Relaxed crystal structures

Ti2CuH3 (P4/nmm), relaxed in r2SCAN:
{"group": "P4/nmm", "origin": 2, "cell": {"a": 3.012, "c": 11.407}, "sites": [["Ti", "2c", 0.25, 0.25, 0.1016], ["Ti", "2c", 0.25, 0.25, 0.6918], ["Cu", "2c", 0.25, 0.25, 0.4464], ["H", "2a", 0.75, 0.25, 0], ["H", "4f", 0.75, 0.25, 0.205]]}

Ta2CuH3 (P4/nmm), relaxed in r2SCAN:
{"group": "P4/nmm", "origin": 2, "cell": {"a": 3.067, "c": 11.701}, "sites": [["Ta", "2c", 0.25, 0.25, 0.0972], ["Ta", "2c", 0.25, 0.25, 0.6922], ["Cu", "2c", 0.25, 0.25, 0.4478], ["H", "2a", 0.75, 0.25, 0], ["H", "4f", 0.75, 0.25, 0.2024]]}

Hf2CuH3 (P4/nmm), relaxed in r2SCAN:
{"group": "P4/nmm", "origin": 2, "cell": {"a": 3.171, "c": 12.177}, "sites": [["Hf", "2c", 0.25, 0.25, 0.1044], ["Hf", "2c", 0.25, 0.25, 0.6811], ["Cu", "2c", 0.25, 0.25, 0.4527], ["H", "2a", 0.75, 0.25, 0], ["H", "4f", 0.75, 0.25, 0.2105]]}

Ti4CuH5 (I-4m2), relaxed in r2SCAN:
{"group": "I-4m2", "cell": {"a": 3.046, "c": 19.706}, "sites": [["Cu", "2a", 0, 0, 0], ["Ti", "4e", 0, 0, 0.4222], ["Ti", "4e", 0, 0, 0.1948], ["H", "2c", 0, 0.5, 0.25], ["H", "4f", 0, 0.5, 0.1364], ["H", "4f", 0, 0.5, 0.8638]]}

Hf3CuH4 (P4/mmm), relaxed in r2SCAN:
{"group": "P4/mmm", "cell": {"a": 3.23, "c": 8.203}, "sites": [["Cu", "1a", 0, 0, 0], ["Hf", "2h", 0.5, 0.5, 0.193], ["Hf", "1b", 0, 0, 0.5], ["H", "4i", 0, 0.5, 0.3499]]}

CaOsCuH6 (R3m), relaxed in r2SCAN:
{"group": "R3m", "cell": {"a": 4.876, "c": 25.014}, "sites": [["Ca", "3a", 0, 0, 0], ["Ca", "3a", 0, 0, 0.4932], ["Os", "3a", 0, 0, 0.1234], ["Os", "3a", 0, 0, 0.6109], ["Cu", "3a", 0, 0, 0.2328], ["Cu", "3a", 0, 0, 0.7885], ["H", "9b", 0.1559, 0.8441, 0.0819], ["H", "9b", 0.1677, 0.8323, 0.8322], ["H", "9b", 0.1836, 0.8164, 0.586], ["H", "9b", 0.1868, 0.8132, 0.3233]]}

CaIrCuH6 (R3m), relaxed in r2SCAN:
{"group": "R3m", "cell": {"a": 4.862, "c": 13.029}, "sites": [["Ir", "3a", 0, 0, 0], ["Ca", "3a", 0, 0, 0.2328], ["Cu", "3a", 0, 0, 0.6557], ["H", "9b", 0.1591, 0.8409, 0.0719], ["H", "9b", 0.8404, 0.1596, 0.9179]]}
